Relaxed point defects in Pd5Ga7 (R-3m)

Each is one defect in a periodic cell, named by the atoms that it adds and removes. Nearby atoms may have rearranged, and its site needn't be the most stable one. Unless it was free, the lattice is the bulk crystal's, which may come from another functional.

One interstitial H atom (Ga7HPd5), relaxed in r2SCAN with the lattice free:
13
Lattice="2.1631 3.7467 0 -0.095 5.0505 12.0458 0.1174 -12.5567 -12.0744" pbc="T T T"
H 1.372 -8.286 -8.279
Ga 2.157 -6.241 -5.892
Pd 2.169 -3.751 -5.247
Ga 2.148 -1.241 -4.184
Ga 2.169 -3.75 -2.726
Pd 2.164 -1.25 -1.678
Ga 2.174 1.242 -1.035
Ga 0.136 -5.075 0.957
Pd 0.135 -2.576 1.656
Ga 0.295 -0.171 2.589
Ga 1.901 1.4 4.211
Pd 2.069 3.801 5.239
Pd -0.083 5.043 12.014
